Relaxed point defects in Ba2GaGeN (P21/m)

Each is one defect in a periodic cell, named by the atoms that it adds and removes. Nearby atoms may have rearranged, and its site needn't be the most stable one. Unless it was free, the lattice is the bulk crystal's, which may come from another functional.

Ga in place of one N atom (Ba20Ga11Ge10N9, charge -2), relaxed in r2SCAN+rVV10:
50
Lattice="-4.2436 -4.1837 -8.7717 7.2464 -8.3675 0.0071 -3.0028 -8.3675 8.7647" pbc="T T T"
N -3.391 -5.162 -7.219
Ga -1.63 -5.185 -6.553
Ga -1.616 -9.475 -6.499
Ge -0.345 -11.521 -6.056
Ge -0.349 -7.343 -6.111
Ba -4.021 -7.334 -5.54
Ba 3.247 -11.491 -5.38
Ba -0.191 -5.398 -3.484
Ba -0.211 -13.587 -3.352
Ba -0.211 -9.429 -3.315
Ge 3.239 -13.7 -2.681
Ge 3.299 -9.349 -2.678
Ge -3.894 -9.447 -2.637
Ga 4.419 -11.564 -2.208
Ga -2.584 -11.508 -2.171
Ga -2.638 -7.341 -2.199
N -0.824 -15.703 -1.503
N -0.818 -11.494 -1.463
N -0.873 -7.34 -1.504
Ga -0.636 -3.044 -1.409
Ba -5.664 -11.62 -0.376
Ba 1.6 -15.701 -0.34
Ba 1.624 -11.5 -0.303
Ba 1.578 -7.277 -0.314
Ba 2.056 -3.192 -0.167
Ba -1.591 -17.791 0.296
Ba -1.611 -13.596 0.299
Ba -1.622 -9.429 0.31
Ba -1.659 -5.396 0.43
Ba 5.567 -9.241 0.48
N 0.823 -17.799 1.457
N 0.797 -13.584 1.497
N 0.832 -9.394 1.496
N 0.878 -5.326 1.559
Ga -4.655 -9.444 2.096
Ga 2.569 -13.576 2.155
Ga 2.575 -9.416 2.208
Ge -3.408 -7.301 2.547
Ge -3.336 -11.475 2.601
Ge 3.835 -11.504 2.677
Ba 0.215 -15.705 3.314
Ba 0.174 -11.522 3.367
Ba 0.22 -7.34 3.381
Ba -3.201 -9.176 5.233
Ba 4.037 -13.562 5.404
Ge 0.377 -13.599 6.078
Ge 0.41 -9.414 6.099
Ga 1.679 -11.51 6.527
Ga 1.616 -15.676 6.589
N 3.385 -15.636 7.248

Ga in place of one N atom (Ba20Ga11Ge10N9, charge +3, atomic moments summing to 0.5 μB), relaxed in r2SCAN+rVV10:
50
Lattice="-4.2436 -4.1837 -8.7717 7.2464 -8.3675 0.0071 -3.0028 -8.3675 8.7647" pbc="T T T"
N -3.453 -5.222 -7.252
Ga -1.675 -9.406 -6.552
Ga -1.751 -5.261 -6.458
Ge -0.384 -7.327 -6.159
Ge -0.478 -11.511 -6.079
Ba 2.826 -11.478 -5.622
Ba -4.097 -7.362 -5.354
Ga -1.874 -3.071 -3.963
Ba 0.011 -5.559 -3.353
Ba -0.175 -13.593 -3.288
Ba -0.162 -9.508 -3.3
Ge 3.651 -13.445 -2.794
Ge 3.64 -9.59 -2.755
Ge -3.857 -9.413 -2.584
Ga -2.525 -7.349 -2.208
Ga -2.571 -11.517 -2.116
Ga 4.947 -11.556 -1.594
N -0.791 -7.397 -1.453
N -0.825 -15.645 -1.436
N -0.811 -11.52 -1.447
Ba 1.631 -15.673 -0.29
Ba -5.595 -11.463 -0.278
Ba 1.668 -11.526 -0.309
Ba 1.657 -7.352 -0.275
Ba 1.611 -3.122 -0.232
Ba -1.627 -17.73 0.313
Ba -1.601 -13.604 0.399
Ba -1.6 -9.448 0.38
Ba 5.577 -9.235 0.473
Ba -1.616 -5.477 0.531
N 0.826 -17.763 1.508
N 0.857 -13.59 1.515
N 0.833 -9.458 1.523
N 0.837 -5.225 1.475
Ga 2.59 -13.578 2.241
Ga 2.575 -9.462 2.224
Ga -4.715 -9.379 2.282
Ge 3.905 -11.507 2.675
Ge -3.404 -7.316 2.684
Ge -3.418 -11.508 2.763
Ba 0.206 -15.679 3.391
Ba 0.196 -11.519 3.416
Ba 0.245 -7.355 3.423
Ba -2.921 -9.055 5.424
Ba 4.074 -13.499 5.455
Ge 0.409 -13.613 6.197
Ge 0.391 -9.411 6.197
Ga 1.724 -15.696 6.56
Ga 1.66 -11.48 6.646
N 3.446 -15.667 7.34

Ga in place of one N atom (Ba20Ga11Ge10N9, charge +5, atomic moments summing to 0.4 μB), loosely relaxed in r2SCAN+rVV10:
50
Lattice="-4.2436 -4.1837 -8.7717 7.2464 -8.3675 0.0071 -3.0028 -8.3675 8.7647" pbc="T T T"
N -3.392 -5.206 -7.252
Ga -1.628 -9.428 -6.599
Ga -1.714 -5.278 -6.427
Ge -0.423 -11.524 -6.146
Ge -0.371 -7.349 -6.133
Ba 2.926 -11.47 -5.613
Ba -4.06 -7.403 -5.403
Ga -1.94 -3.071 -3.717
Ba 0.053 -5.598 -3.377
Ba -0.185 -13.579 -3.317
Ba -0.142 -9.54 -3.328
Ge 3.685 -13.495 -2.78
Ge 3.665 -9.533 -2.707
Ge -3.874 -9.422 -2.612
Ga -2.601 -11.521 -2.158
Ga -2.498 -7.418 -2.222
N -0.801 -15.626 -1.472
N -0.842 -11.532 -1.506
N -0.77 -7.43 -1.477
Ga 4.487 -11.566 -1.407
Ba 1.642 -15.689 -0.326
Ba -5.555 -11.441 -0.281
Ba 1.699 -7.376 -0.313
Ba 1.478 -11.524 -0.242
Ba 1.679 -3.109 -0.242
Ba -1.572 -17.702 0.303
Ba -1.626 -13.633 0.379
Ba -1.618 -9.447 0.372
Ba 5.659 -9.204 0.432
Ba -1.561 -5.533 0.495
N 0.889 -5.235 1.433
N 0.883 -17.764 1.512
N 0.836 -13.59 1.543
N 0.825 -9.463 1.542
Ga 2.6 -13.582 2.174
Ga 2.596 -9.45 2.163
Ga -4.682 -9.348 2.312
Ge 4.009 -11.508 2.405
Ge -3.384 -7.286 2.654
Ge -3.502 -11.503 3.013
Ba 0.212 -15.649 3.365
Ba 0.164 -11.507 3.432
Ba 0.277 -7.354 3.379
Ba 4.095 -13.464 5.407
Ba -2.884 -9 5.354
Ge 0.444 -13.604 6.181
Ge 0.39 -9.428 6.178
Ga 1.781 -15.639 6.566
Ga 1.686 -11.476 6.614
N 3.52 -15.632 7.287

Ga in place of one N atom (Ba20Ga11Ge10N9, charge -1, atomic moments summing to 0.4 μB), loosely relaxed in r2SCAN+rVV10:
50
Lattice="-4.2436 -4.1837 -8.7717 7.2464 -8.3675 0.0071 -3.0028 -8.3675 8.7647" pbc="T T T"
N -3.381 -5.157 -7.202
Ga -1.621 -9.47 -6.511
Ga -1.627 -5.178 -6.538
Ge -0.337 -7.352 -6.151
Ge -0.351 -11.517 -6.078
Ba -4.042 -7.326 -5.529
Ba 3.236 -11.476 -5.374
Ba -0.159 -5.434 -3.485
Ba -0.2 -13.584 -3.357
Ba -0.206 -9.432 -3.315
Ge 3.228 -13.709 -2.674
Ge 3.273 -9.336 -2.668
Ge -3.898 -9.447 -2.635
Ga 4.391 -11.556 -2.235
Ga -2.584 -11.51 -2.175
Ga -2.642 -7.343 -2.197
N -0.837 -15.708 -1.505
N -0.821 -11.503 -1.476
N -0.878 -7.351 -1.513
Ga -0.671 -3.1 -1.434
Ba -5.664 -11.581 -0.375
Ba 1.603 -15.687 -0.345
Ba 1.637 -11.485 -0.308
Ba 1.574 -7.273 -0.327
Ba 2.051 -3.154 -0.18
Ba -1.582 -17.795 0.311
Ba -1.593 -13.596 0.317
Ba -1.61 -9.433 0.324
Ba -1.645 -5.399 0.441
Ba 5.591 -9.237 0.485
N 0.827 -17.799 1.454
N 0.804 -13.576 1.492
N 0.827 -9.395 1.508
N 0.871 -5.318 1.565
Ga -4.658 -9.434 2.109
Ga 2.569 -13.569 2.165
Ga 2.569 -9.412 2.211
Ge -3.41 -7.303 2.542
Ge -3.33 -11.474 2.585
Ge 3.837 -11.502 2.67
Ba 0.215 -15.698 3.321
Ba 0.171 -11.517 3.373
Ba 0.205 -7.334 3.379
Ba -3.187 -9.204 5.24
Ba 4.05 -13.571 5.405
Ge 0.379 -13.613 6.089
Ge 0.398 -9.415 6.126
Ga 1.679 -11.517 6.52
Ga 1.626 -15.688 6.584
N 3.387 -15.651 7.257

Ga in place of one Ge atom (Ba20Ga11Ge9N10, charge -1), loosely relaxed in r2SCAN+rVV10:
50
Lattice="-4.2436 -4.1837 -8.7717 7.2464 -8.3675 0.0071 -3.0028 -8.3675 8.7647" pbc="T T T"
N -3.443 -5.245 -7.262
Ga -1.641 -9.413 -6.608
Ga -1.65 -5.185 -6.614
Ge -0.366 -11.501 -6.163
Ge -0.386 -7.323 -6.176
Ba 3.218 -11.507 -5.406
Ba -4.001 -7.32 -5.425
Ba -0.225 -13.589 -3.359
Ba -0.224 -9.399 -3.363
Ba -0.225 -5.226 -3.407
Ge 3.358 -13.606 -2.586
Ge -3.875 -9.423 -2.61
Ge 3.341 -9.42 -2.595
Ga 4.647 -11.512 -2.18
Ga -2.603 -7.325 -2.168
Ga -2.6 -11.513 -2.138
N -0.827 -15.696 -1.516
N -0.821 -11.51 -1.506
N -0.832 -7.317 -1.517
N -0.833 -3.15 -1.519
Ba -5.655 -11.502 -0.353
Ba 1.606 -15.694 -0.321
Ba 1.615 -11.496 -0.337
Ba 1.597 -7.311 -0.336
Ba 1.604 -3.108 -0.326
Ba -1.608 -17.785 0.345
Ba 5.64 -9.43 0.324
Ba -1.603 -5.233 0.341
Ba -1.601 -13.617 0.369
Ba -1.609 -9.408 0.362
N 0.81 -17.759 1.507
N 0.851 -13.591 1.511
N 0.845 -9.403 1.51
N 0.829 -5.24 1.508
Ga -4.644 -9.442 2.148
Ga 2.625 -13.594 2.161
Ga 2.617 -9.403 2.158
Ga -3.334 -11.498 2.598
Ge 3.89 -11.494 2.604
Ge -3.363 -7.308 2.594
Ba 0.224 -15.708 3.34
Ba 0.255 -11.517 3.376
Ba 0.216 -7.331 3.357
Ba 4.025 -13.593 5.399
Ba -3.226 -9.416 5.372
Ge 0.364 -13.603 6.174
Ge 0.362 -9.419 6.171
Ga 1.634 -15.698 6.603
Ga 1.647 -11.509 6.606
N 3.404 -15.688 7.255

Ga in place of one Ba atom (Ba19Ga11Ge10N10, charge +1), loosely relaxed in r2SCAN+rVV10:
50
Lattice="-4.2436 -4.1837 -8.7717 7.2464 -8.3675 0.0071 -3.0028 -8.3675 8.7647" pbc="T T T"
N -3.389 -5.245 -7.294
Ga -1.63 -9.459 -6.629
Ga -1.642 -5.226 -6.597
Ge -0.473 -11.627 -6.176
Ge -0.382 -7.367 -6.138
Ba 3.193 -11.528 -5.44
Ba -4.009 -7.353 -5.421
Ba -0.212 -5.218 -3.384
Ba -0.095 -9.451 -3.262
Ba -0.102 -13.55 -3.25
Ge 3.414 -13.626 -2.705
Ge 3.404 -9.402 -2.738
Ge -3.764 -9.468 -2.563
Ga 4.598 -11.512 -2.185
Ga -2.54 -7.313 -2.231
Ga -2.468 -11.5 -1.958
N -0.804 -15.712 -1.478
N -0.789 -7.332 -1.522
N -0.871 -3.13 -1.511
N -0.663 -11.485 -1.202
Ba 1.653 -15.557 -0.394
Ba 1.645 -7.435 -0.395
Ba 1.6 -3.154 -0.362
Ba -5.649 -11.498 -0.336
Ga 0.672 -11.49 0.192
Ba -1.597 -17.838 0.327
Ba 5.656 -9.444 0.292
Ba -1.577 -5.215 0.292
Ba -1.691 -13.728 0.392
Ba -1.699 -9.259 0.381
N 0.901 -13.155 1.149
N 0.894 -9.828 1.152
N 0.809 -17.744 1.5
N 0.828 -5.285 1.518
Ga 2.626 -13.342 1.996
Ga 2.623 -9.628 1.996
Ga -4.674 -9.385 2.146
Ge -3.507 -7.191 2.545
Ge -3.34 -11.473 2.566
Ge 3.976 -11.475 2.74
Ba 0.253 -15.715 3.378
Ba 0.328 -7.291 3.419
Ba 0.195 -11.484 3.515
Ba 4.061 -13.603 5.402
Ba -3.24 -9.409 5.399
Ge 0.382 -13.608 6.128
Ge 0.497 -9.376 6.225
Ga 1.667 -15.704 6.553
Ga 1.695 -11.537 6.599
N 3.424 -15.687 7.237

Ga in place of one Ba atom (Ba19Ga11Ge10N10, charge -1), relaxed in r2SCAN+rVV10:
50
Lattice="-4.2436 -4.1837 -8.7717 7.2464 -8.3675 0.0071 -3.0028 -8.3675 8.7647" pbc="T T T"
N -3.419 -5.241 -7.321
Ga -1.633 -9.445 -6.654
Ga -1.645 -5.234 -6.658
Ge -0.34 -11.528 -6.198
Ge -0.362 -7.33 -6.202
Ba -4.003 -7.345 -5.451
Ba 3.233 -11.532 -5.439
Ba -0.227 -5.26 -3.376
Ba -0.126 -13.482 -3.251
Ba -0.136 -9.537 -3.281
Ge 3.453 -9.371 -2.796
Ge 3.418 -13.664 -2.708
Ge -3.969 -9.373 -2.599
Ga -2.769 -11.51 -2.234
Ga 4.571 -11.53 -2.181
Ga -2.564 -7.382 -2.197
N -1.019 -11.503 -1.605
N -0.83 -15.62 -1.481
N -0.79 -7.397 -1.53
N -0.915 -3.157 -1.477
Ba 1.663 -15.6 -0.35
Ba 1.634 -7.465 -0.351
Ba 1.578 -3.161 -0.369
Ba -5.669 -11.477 -0.342
Ga 1.743 -11.762 0.157
Ba -1.598 -17.775 0.307
Ba -1.528 -13.482 0.272
Ba -1.477 -9.545 0.288
Ba 5.577 -9.453 0.321
Ba -1.603 -5.265 0.286
N 0.992 -13.329 1.365
N 0.831 -17.714 1.483
N 0.841 -5.276 1.454
N 0.737 -9.356 1.802
Ga -4.65 -9.39 2.146
Ga 2.691 -13.539 2.217
Ga 2.565 -9.445 2.226
Ge -3.37 -11.501 2.576
Ge -3.356 -7.306 2.591
Ge 3.93 -11.472 2.692
Ba 0.223 -15.66 3.332
Ba 0.211 -11.476 3.392
Ba 0.191 -7.288 3.367
Ba 4.018 -13.554 5.444
Ba -3.265 -9.426 5.393
Ge 0.356 -13.596 6.178
Ge 0.271 -9.453 6.186
Ga 1.661 -15.681 6.56
Ga 1.644 -11.467 6.626
N 3.418 -15.686 7.258

Ge in place of one Ga atom (Ba40Ga19Ge21N20, charge +1), relaxed in r2SCAN+rVV10:
100
Lattice="-10.2492 -4.1837 8.7576 -11.49 -4.1837 -8.7788 3.0028 -12.5512 -8.7647" pbc="T T T"
Ba -8.264 -15.687 -14.23
Ba -4.444 -13.588 -12.157
Ba -11.709 -17.783 -12.141
Ba -11.707 -13.609 -12.139
Ge -8.11 -13.612 -11.375
Ge -0.885 -13.595 -11.369
Ge -8.129 -9.432 -11.38
Ga -14.089 -15.695 -10.945
Ge -6.865 -15.691 -10.945
Ga -6.823 -11.494 -10.932
N -12.321 -15.691 -10.29
N -12.319 -11.504 -10.292
N -5.064 -11.517 -10.279
Ba -17.128 -19.871 -9.144
Ba -9.907 -15.688 -9.09
Ba -9.893 -11.496 -9.112
Ba -2.628 -11.499 -9.112
Ba -9.886 -7.319 -9.13
Ba -13.09 -17.789 -8.436
Ba -13.093 -13.601 -8.435
Ba -5.847 -13.589 -8.41
Ba -13.093 -9.417 -8.439
Ba -5.835 -9.409 -8.422
N -17.899 -17.783 -7.276
N -10.649 -17.784 -7.273
N -10.651 -13.595 -7.273
N -3.407 -13.606 -7.272
N -10.649 -9.414 -7.272
N -3.4 -9.41 -7.261
N -10.651 -5.236 -7.269
Ga -16.128 -17.781 -6.631
Ga -16.128 -13.597 -6.62
Ga -8.883 -13.596 -6.615
Ga -1.639 -13.598 -6.613
Ga -8.878 -9.414 -6.621
Ga -1.631 -9.409 -6.606
Ga -8.879 -5.231 -6.626
Ge -14.854 -15.694 -6.172
Ge -7.602 -15.689 -6.177
Ge -14.859 -11.505 -6.178
Ge -7.602 -11.505 -6.183
Ge -0.361 -11.506 -6.163
Ge -14.853 -7.321 -6.184
Ge -7.605 -7.322 -6.168
Ba -18.511 -15.679 -5.44
Ba -11.272 -15.685 -5.416
Ba -11.276 -11.5 -5.423
Ba -4.018 -11.499 -5.407
Ba -11.266 -7.328 -5.442
Ba -4.016 -7.316 -5.412
Ba -14.69 -13.597 -3.379
Ba -7.458 -13.602 -3.375
Ba -14.708 -9.421 -3.381
Ba -7.441 -9.425 -3.375
Ba -7.444 -5.25 -3.393
Ba -0.217 -5.23 -3.365
Ge -11.126 -13.587 -2.62
Ge -3.874 -13.604 -2.606
Ge -18.371 -9.424 -2.619
Ge -11.13 -9.398 -2.624
Ge -3.874 -9.414 -2.608
Ge -11.11 -5.218 -2.618
Ge -3.888 -5.227 -2.6
Ga -9.849 -15.686 -2.173
Ga -17.089 -11.517 -2.182
Ga -9.844 -11.498 -2.176
Ga -17.086 -7.33 -2.178
Ga -9.824 -7.338 -2.173
Ga -2.598 -7.322 -2.167
Ga -2.607 -3.137 -2.158
N -8.081 -15.686 -1.521
N -15.324 -11.515 -1.526
N -8.077 -11.495 -1.523
N -15.317 -7.323 -1.526
N -8.065 -7.308 -1.52
N -8.136 -3.139 -1.538
N -0.835 -3.135 -1.512
Ba -12.884 -11.502 -0.354
Ba -5.636 -11.503 -0.357
Ba -12.889 -7.327 -0.346
Ba -5.632 -7.323 -0.349
Ba -5.656 -3.134 -0.346
Ba -8.848 -13.595 0.33
Ba -16.089 -9.422 0.327
Ba -8.84 -9.421 0.338
Ba -1.604 -1.048 0.337
Ba -8.851 -5.246 0.354
N -13.647 -9.408 1.487
N -6.41 -9.426 1.512
N -6.412 -5.224 1.493
Ga -11.88 -9.413 2.148
Ga -11.885 -5.23 2.151
Ga -4.644 -5.224 2.154
Ge -10.6 -11.504 2.596
Ge -17.855 -7.324 2.586
Ge -10.601 -7.321 2.581
Ba -14.274 -7.319 3.349
Ba -7.025 -7.317 3.354
Ba -7.032 -3.131 3.362
Ba -10.466 -5.234 5.392
